Relaxed structures from a DFT study of Cu on Ga's site at the Ga core of the 90° Shockley partial in GaAs (F-43m)

They can include metastable forms and reference structures, such as a clean host or a free molecule. Learned potentials proposed many of the starting structures, and made any amorphous part.

The defect in the dipole's cell (As288CuGa287, charge -1, net moment 1 μB), relaxed in r2SCAN:
576
Lattice="19.6274 -19.6999 0.0151 21.968 19.6999 -0.0305 0 0 16.0337" pbc="T T T"
As 20.434 -16.824 0.01
Ga 22.728 -15.997 0.011
As 15.681 -13.523 0.01
As 22.626 -13.54 0.007
Ga 18.003 -12.696 0.012
As 10.983 -10.244 0.022
As 17.967 -10.236 0.009
Ga 20.287 -9.423 0.005
As 20.318 -6.967 0.007
As 27.201 -6.994 0
Ga 22.635 -6.15 0.002
Ga 29.503 -6.206 0.019
Ga 8.589 -6.117 0.018
As 8.497 -3.663 0.011
As 22.758 -3.69 0.003
As 29.561 -3.747 0.012
Ga 3.809 -2.868 0.014
Ga 25.077 -2.866 -0.006
As 18.523 -0.43 0.016
Ga 1.108 0.417 0.022
As 35.447 2.831 0.003
As 21.143 2.866 -0.004
As 14.378 2.962 -0.007
Ga 16.647 3.748 -0.002
Ga 23.469 3.704 -0.007
Ga 37.759 3.719 -0.012
As 30.603 6.108 0.03
As 16.713 6.184 0.004
As 23.581 6.16 -0.003
Ga 19.005 6.989 -0.002
Ga 25.909 6.974 0.002
Ga 32.941 6.97 -0.001
As 12.135 9.4 -0.012
As 19.022 9.436 0.002
As 25.944 9.435 -0.002
Ga 14.428 10.199 0.026
Ga 21.318 10.264 -0.007
Ga 28.269 10.26 0.01
As 21.277 12.719 -0.01
As 28.239 12.722 -0.008
Ga 16.685 13.462 -0.01
Ga 23.58 13.543 -0.013
As 23.469 15.999 -0.023
Ga 18.847 16.8 -0.021
As 15.781 -3.616 0.06
As 3.448 -0.417 0.078
Ga 7.937 0.391 0.065
Ga 30.586 3.623 0.085
As 14.402 12.639 0.068
Ga 31.87 -3.017 0.215
Ga 13.925 0.556 0.283
As 32.427 -0.627 0.723
Ga 11.667 0.577 1.343
As 34.721 -0.615 1.742
As 12.291 -3.568 1.845
Ga 12.144 -6.013 1.936
As 28.79 -0.476 1.948
Ga 24.318 0.422 1.932
As 10.983 2.912 1.897
Ga 8.708 7.002 1.946
As 16.984 -16.812 2.011
Ga 19.29 -15.98 2.015
As 19.172 -13.527 2.011
As 26.049 -13.512 1.988
Ga 14.474 -12.727 2.015
Ga 21.479 -12.711 2.009
As 21.439 -10.256 2.006
As 28.307 -10.265 1.988
As 14.467 -10.246 2.007
Ga 30.616 -9.517 2.001
Ga 9.808 -9.388 2.028
Ga 16.797 -9.398 2.012
Ga 23.741 -9.433 2.006
As 30.605 -7.087 2.008
As 23.767 -6.981 2.004
As 9.812 -6.909 2.015
As 16.825 -6.93 2.012
Ga 26.071 -6.177 2
Ga 19.163 -6.131 2.01
As 5.019 -3.671 2.026
As 19.28 -3.674 2.014
As 26.165 -3.719 1.998
Ga 35.104 -3.034 2.007
Ga 21.617 -2.861 2
Ga 28.467 -2.935 2.012
Cu 14.622 -2.844 1.975
As 21.966 -0.412 1.984
Ga 17.452 0.424 2.035
Ga 39.273 0.435 1.971
As 4.243 2.868 1.999
As 17.725 2.876 2.004
As 24.635 2.869 1.987
Ga 34.157 3.583 2.008
Ga 6.5 3.746 1.962
Ga 20.024 3.698 2.004
Ga 27.005 3.667 1.997
Ga 13.231 3.791 1.968
As 27.086 6.136 2
As 34.103 6.083 1.994
As 13.276 6.217 2
As 20.13 6.154 2.003
Ga 29.432 6.943 2.04
Ga 15.576 6.976 2.01
Ga 22.435 6.987 2.002
As 15.58 9.414 2.025
As 22.47 9.445 2.001
As 29.456 9.426 2.014
Ga 17.869 10.236 2.008
Ga 24.784 10.271 2.001
As 17.829 12.685 2.006
As 24.756 12.731 1.995
Ga 20.113 13.523 1.996
Ga 27.076 13.568 2.001
As 20.001 15.977 1.983
Ga 22.282 16.816 1.98
As 21.957 19.274 1.985
Ga 32.889 -6.306 2.114
Ga 7.347 -2.807 2.063
As 15.232 -0.52 2.078
Ga 4.657 0.418 2.064
As 31.71 2.774 2.137
As 32.853 -3.874 2.238
As 7.037 -0.348 2.202
Ga 31.033 0.399 2.452
As 11.78 -0.393 3.657
Ga 11.206 -2.797 3.874
As 38.075 -0.427 3.913
Ga 27.643 0.404 3.903
Ga 35.693 0.419 3.879
Ga 9.87 3.788 3.921
As 9.85 6.222 3.942
As 20.442 -16.823 4.017
Ga 22.737 -15.996 4.02
As 15.678 -13.535 4.013
As 22.621 -13.545 4.013
Ga 18.001 -12.705 4.012
Ga 24.913 -12.726 4.007
As 10.984 -10.253 4.024
As 24.866 -10.279 4.007
As 17.969 -10.246 4.007
Ga 27.161 -9.484 3.997
Ga 13.307 -9.358 4.001
Ga 20.289 -9.43 4.009
As 20.322 -6.975 4.005
As 27.158 -7.049 4.004
As 13.321 -6.874 3.967
Ga 29.466 -6.339 4.011
Ga 22.634 -6.152 4.005
Ga 8.666 -6.004 4.024
Ga 15.668 -6.02 4.003
As 29.46 -3.922 4
As 36.234 -3.768 4.031
As 22.755 -3.697 3.998
As 15.728 -3.55 3.968
As 8.69 -3.502 4.035
Ga 3.782 -2.881 4.019
Ga 18.109 -2.853 4.024
Ga 25.068 -2.878 3.996
As 3.445 -0.424 4.017
As 25.345 -0.424 3.972
Ga 14.092 0.344 4.039
Ga 1.13 0.422 3.994
Ga 20.859 0.416 4.021
As 14.301 2.842 3.954
As 28.149 2.828 4.024
As 21.157 2.869 4.004
As 35.418 2.862 3.995
As 7.583 2.988 3.989
Ga 16.586 3.677 4.003
Ga 23.484 3.7 3.996
Ga 37.757 3.708 3.977
As 16.683 6.135 4.013
As 23.595 6.163 4.001
Ga 12.142 7.002 4.001
Ga 18.981 6.957 4.006
Ga 25.924 6.987 4.002
Ga 32.943 6.957 4.008
As 12.131 9.433 4.008
As 19.009 9.411 4.007
As 25.966 9.456 4.001
Ga 14.438 10.189 4.038
Ga 21.306 10.249 4.005
Ga 28.297 10.3 4.01
As 21.268 12.705 4
As 28.298 12.781 4.001
Ga 16.685 13.48 4.018
Ga 23.569 13.531 3.996
As 23.451 15.986 3.987
Ga 18.849 16.819 3.98
As 18.519 -0.407 4.066
Ga 30.57 3.615 4.132
As 30.598 6.101 4.072
As 14.421 12.619 4.078
Ga 31.668 -3.045 4.242
Ga 8.081 0.595 4.288
As 31.154 -0.64 4.769
Ga 10.325 0.58 5.326
As 28.851 -0.624 5.762
As 34.777 -0.478 5.927
Ga 39.251 0.423 5.928
As 10.947 2.91 5.905
As 16.961 -16.821 6.015
Ga 19.275 -15.992 6.019
As 19.162 -13.536 6.018
As 26.047 -13.51 6.024
Ga 14.511 -12.688 6.016
Ga 21.472 -12.721 6.018
As 21.431 -10.265 6.015
As 28.31 -10.267 6.001
As 14.485 -10.222 6
Ga 30.611 -9.493 6.028
Ga 9.819 -9.385 6.027
Ga 16.815 -9.399 6.006
Ga 23.733 -9.445 6.009
As 30.603 -7.061 6.038
As 23.754 -6.995 6.01
As 9.829 -6.898 6.026
As 16.845 -6.939 5.989
Ga 26.058 -6.207 6.01
Ga 19.182 -6.141 6.009
Ga 12.182 -6.042 5.998
As 26.126 -3.759 6.009
As 4.991 -3.702 6.017
As 19.317 -3.688 6.002
As 12.239 -3.561 5.997
Ga 28.424 -3.029 5.984
Ga 21.648 -2.866 6.008
Ga 35.077 -2.943 6.017
Ga 7.301 -2.823 6.008
Ga 14.676 -2.802 6.041
As 21.987 -0.418 6.016
Ga 24.302 0.436 5.997
As 4.238 2.874 6.013
As 17.7 2.86 6.014
As 24.622 2.881 6.009
Ga 6.506 3.748 6.017
Ga 13.24 3.692 5.965
Ga 20.013 3.683 6.004
Ga 26.976 3.698 6.002
Ga 34.237 3.697 6.038
As 13.261 6.148 5.988
As 20.123 6.144 6.01
As 27.078 6.159 6.014
As 34.157 6.159 6.01
Ga 8.713 6.993 5.962
Ga 15.555 6.952 6.018
Ga 22.433 6.974 6.005
Ga 29.421 6.976 6.048
As 15.573 9.396 6.038
As 22.466 9.433 6.007
As 29.457 9.452 6.022
Ga 17.866 10.218 6.012
Ga 24.781 10.256 6.005
As 17.836 12.665 6.01
As 24.746 12.714 6
Ga 20.113 13.529 6.002
Ga 27.062 13.544 5.997
As 20.002 15.988 5.989
Ga 22.285 16.826 5.99
As 21.975 19.287 5.965
Ga 32.897 -6.294 6.092
As 6.754 -0.408 6.094
Ga 4.476 0.41 6.055
Ga 17.329 0.41 6.067
As 32.866 -3.859 6.171
As 14.941 -0.342 6.212
As 31.91 2.827 6.151
Ga 32.55 0.444 6.458
As 10.201 -0.396 7.638
Ga 10.824 -2.786 7.9
As 25.507 -0.423 7.938
Ga 27.897 0.417 7.898
Ga 35.93 0.395 7.883
Ga 9.88 3.76 7.924
As 20.434 -16.824 8.026
Ga 22.728 -15.998 8.026
As 15.682 -13.525 8.024
As 22.626 -13.54 8.023
Ga 18.004 -12.7 8.024
Ga 24.91 -12.684 8.016
As 10.983 -10.246 8.036
As 17.969 -10.241 8.016
As 24.88 -10.24 8.015
Ga 13.319 -9.406 8.012
Ga 20.29 -9.43 8.02
Ga 27.184 -9.444 8.005
As 20.324 -6.972 8.017
As 27.201 -6.995 8.015
As 13.358 -6.937 7.985
Ga 22.641 -6.153 8.017
Ga 29.504 -6.207 8.035
Ga 8.599 -6.115 8.031
Ga 15.711 -6.135 8.011
As 36.225 -3.795 8.004
As 8.503 -3.66 8.031
As 15.839 -3.684 8.019
As 22.767 -3.692 8.015
As 29.562 -3.748 8.028
Ga 3.807 -2.868 8.032
Ga 18.196 -2.873 8.016
Ga 25.084 -2.866 8.009
As 18.538 -0.426 8.019
As 38.225 -0.434 7.966
Ga 1.108 0.417 8.038
Ga 20.854 0.417 8.001
As 35.447 2.831 8.02
As 7.634 2.871 7.999
As 21.144 2.868 8.013
As 28.187 2.856 7.983
As 14.363 2.995 8.01
Ga 16.645 3.745 8.016
Ga 23.472 3.705 8.011
Ga 37.76 3.718 8.003
As 30.604 6.108 8.047
As 9.844 6.196 7.962
As 16.711 6.182 8.023
As 23.582 6.161 8.015
Ga 12.142 6.967 7.99
Ga 19.003 6.988 8.015
Ga 25.911 6.976 8.019
Ga 32.941 6.967 8.016
As 12.134 9.401 8.003
As 19.021 9.436 8.02
As 25.946 9.437 8.015
Ga 14.428 10.2 8.042
Ga 21.318 10.263 8.011
Ga 28.273 10.263 8.026
As 21.277 12.719 8.007
As 28.246 12.726 8.011
Ga 16.685 13.463 8.007
Ga 23.58 13.543 8.005
As 23.468 15.999 7.996
Ga 18.846 16.801 7.996
As 3.448 -0.416 8.095
Ga 7.913 0.388 8.075
Ga 30.587 3.623 8.102
As 14.402 12.64 8.084
Ga 31.87 -3.017 8.231
Ga 13.897 0.61 8.285
As 32.428 -0.627 8.739
Ga 11.652 0.597 9.319
As 34.721 -0.615 9.758
As 12.244 -3.567 9.867
As 10.975 2.922 9.912
As 16.984 -16.812 10.028
Ga 19.291 -15.98 10.031
As 19.172 -13.528 10.026
As 26.049 -13.513 10.006
Ga 14.475 -12.736 10.032
Ga 21.48 -12.713 10.025
As 14.469 -10.257 10.024
As 21.441 -10.259 10.022
As 28.307 -10.266 10.006
Ga 30.616 -9.518 10.018
Ga 9.82 -9.383 10.046
Ga 16.806 -9.429 10.028
Ga 23.743 -9.435 10.022
As 30.605 -7.088 10.025
As 16.844 -6.965 10.031
As 23.77 -6.983 10.02
As 9.831 -6.894 10.032
Ga 19.18 -6.152 10.027
Ga 26.074 -6.178 10.017
Ga 12.187 -6.048 9.959
As 5.023 -3.67 10.043
As 19.313 -3.692 10.033
As 26.169 -3.72 10.014
Ga 35.103 -3.035 10.024
Ga 21.647 -2.861 10.018
Ga 28.471 -2.936 10.029
Ga 14.693 -2.816 9.994
As 28.791 -0.477 9.966
As 21.975 -0.412 10.002
Ga 17.503 0.405 10.05
Ga 24.326 0.424 9.95
Ga 39.273 0.435 9.988
As 4.242 2.869 10.016
As 17.719 2.865 10.021
As 24.638 2.871 10.004
Ga 34.157 3.58 10.025
Ga 6.499 3.745 9.978
Ga 20.02 3.694 10.021
Ga 27.009 3.67 10.014
Ga 13.216 3.812 9.988
As 27.089 6.14 10.017
As 34.103 6.079 10.011
As 13.272 6.232 10.019
As 20.128 6.151 10.02
Ga 8.708 7.001 9.963
Ga 15.575 6.979 10.027
Ga 22.434 6.985 10.019
As 15.58 9.416 10.042
As 22.47 9.444 10.018
As 29.464 9.434 10.031
Ga 17.868 10.238 10.024
Ga 24.785 10.271 10.018
As 17.828 12.687 10.023
As 24.758 12.732 10.012
Ga 20.112 13.524 10.013
Ga 27.079 13.569 10.018
As 20 15.978 10
Ga 22.281 16.817 9.997
As 21.958 19.275 10.003
Ga 32.888 -6.306 10.131
Ga 7.35 -2.799 10.08
As 15.214 -0.403 10.078
Ga 4.652 0.419 10.083
Ga 29.437 6.948 10.057
As 7.034 -0.344 10.222
As 31.71 2.773 10.154
As 32.852 -3.874 10.255
Ga 31.033 0.398 10.469
As 11.76 -0.368 11.652
Ga 11.206 -2.761 11.939
As 38.075 -0.427 11.931
Ga 27.645 0.404 11.921
Ga 35.692 0.419 11.896
Ga 9.866 3.788 11.942
As 20.442 -16.821 12.035
Ga 22.737 -15.996 12.038
As 15.678 -13.538 12.032
As 22.621 -13.545 12.031
Ga 18.003 -12.712 12.031
Ga 24.914 -12.726 12.025
As 10.984 -10.256 12.043
As 17.973 -10.255 12.03
As 24.866 -10.279 12.025
Ga 27.162 -9.484 12.015
Ga 13.309 -9.378 12.021
Ga 20.292 -9.438 12.027
As 20.329 -6.982 12.027
As 27.158 -7.049 12.022
As 13.327 -6.894 12
Ga 29.467 -6.34 12.028
Ga 22.64 -6.155 12.023
Ga 15.689 -6.105 12.034
Ga 8.677 -6.001 12.046
As 29.46 -3.923 12.018
As 36.233 -3.768 12.048
As 22.765 -3.699 12.02
As 15.784 -3.644 12.036
As 8.701 -3.495 12.048
Ga 3.783 -2.879 12.035
Ga 18.164 -2.856 12.034
Ga 25.076 -2.879 12.014
As 3.447 -0.423 12.038
As 25.348 -0.424 11.992
Ga 1.131 0.423 12.013
Ga 20.87 0.415 12.041
As 28.15 2.828 12.041
As 14.291 2.862 11.974
As 21.156 2.868 12.02
As 35.418 2.861 12.013
As 7.58 2.988 12.008
Ga 16.584 3.677 12.02
Ga 23.485 3.7 12.013
Ga 37.757 3.706 11.995
As 16.682 6.134 12.028
As 9.849 6.222 11.96
As 23.596 6.163 12.017
Ga 12.14 7.004 12.023
Ga 18.98 6.958 12.022
Ga 25.925 6.988 12.018
Ga 32.943 6.953 12.025
As 12.129 9.434 12.028
As 19.009 9.412 12.023
As 25.969 9.458 12.017
Ga 21.306 10.249 12.021
Ga 28.301 10.303 12.027
As 21.268 12.706 12.016
As 28.306 12.786 12.016
Ga 16.685 13.48 12.035
Ga 23.569 13.532 12.012
As 23.452 15.987 12.002
Ga 18.848 16.82 11.997
As 18.524 -0.409 12.095
Ga 14.06 0.385 12.066
Ga 30.57 3.615 12.149
As 30.598 6.1 12.09
Ga 14.437 10.189 12.054
As 14.42 12.62 12.095
Ga 31.668 -3.045 12.26
Ga 8.078 0.596 12.312
As 31.155 -0.64 12.786
Ga 10.319 0.58 13.358
As 28.852 -0.624 13.78
As 34.777 -0.478 13.944
Ga 39.25 0.423 13.945
As 10.948 2.91 13.925
As 16.962 -16.821 14.033
Ga 19.276 -15.992 14.038
As 19.162 -13.536 14.04
As 26.047 -13.51 14.043
Ga 14.511 -12.69 14.035
Ga 21.472 -12.721 14.037
As 21.431 -10.265 14.036
As 28.31 -10.268 14.02
As 14.486 -10.225 14.024
Ga 30.61 -9.492 14.048
Ga 9.819 -9.385 14.048
Ga 16.817 -9.406 14.031
Ga 23.733 -9.445 14.027
As 16.85 -6.951 14.031
As 23.754 -6.995 14.031
As 9.83 -6.898 14.047
Ga 26.058 -6.207 14.028
Ga 19.183 -6.142 14.027
Ga 12.183 -6.044 14.03
As 26.127 -3.759 14.029
As 4.994 -3.701 14.029
As 19.318 -3.69 14.029
As 12.236 -3.563 14.031
Ga 28.424 -3.029 14.003
Ga 21.648 -2.867 14.024
Ga 35.076 -2.943 14.035
Ga 7.306 -2.821 14.031
As 21.985 -0.419 14.038
Ga 24.3 0.435 14.015
As 4.239 2.875 14.031
As 17.699 2.86 14.028
As 24.621 2.881 14.025
Ga 6.507 3.748 14.038
Ga 13.243 3.69 13.994
Ga 20.013 3.683 14.022
Ga 26.975 3.698 14.018
As 13.261 6.146 14.011
As 20.123 6.144 14.025
As 27.078 6.159 14.03
As 34.157 6.158 14.028
Ga 8.713 6.992 13.982
Ga 15.555 6.952 14.034
Ga 22.433 6.974 14.021
As 22.467 9.433 14.023
As 29.457 9.451 14.039
Ga 17.866 10.217 14.028
Ga 24.781 10.256 14.021
As 17.836 12.665 14.026
As 24.747 12.715 14.015
Ga 20.113 13.529 14.018
Ga 27.063 13.545 14.013
As 20.002 15.988 14.005
Ga 22.285 16.826 14.006
As 21.975 19.287 13.982
As 30.603 -7.06 14.056
Ga 32.897 -6.294 14.109
Ga 14.673 -2.82 14.09
As 6.761 -0.407 14.122
Ga 4.481 0.412 14.076
Ga 17.326 0.41 14.1
Ga 34.236 3.697 14.055
Ga 29.421 6.976 14.066
As 15.573 9.396 14.055
As 32.866 -3.859 14.189
As 14.937 -0.355 14.207
As 31.91 2.826 14.168
Ga 32.55 0.444 14.475
As 10.229 -0.412 15.673
Ga 27.894 0.416 15.915
Ga 35.929 0.395 15.9
Ga 9.884 3.756 15.947
Ga 24.909 -12.683 16.034
As 24.879 -10.239 16.033
Ga 13.317 -9.389 16.03
Ga 27.183 -9.443 16.023
As 13.357 -6.923 16.016
Ga 15.699 -6.06 16.027
As 36.225 -3.795 16.021
Ga 18.131 -2.882 16.021
Ga 10.835 -2.825 15.984
As 25.504 -0.423 15.956
As 38.225 -0.434 15.983
Ga 20.836 0.415 16.019
As 7.637 2.871 16.019
As 28.186 2.856 16
As 9.845 6.193 15.981
Ga 12.143 6.966 16.011
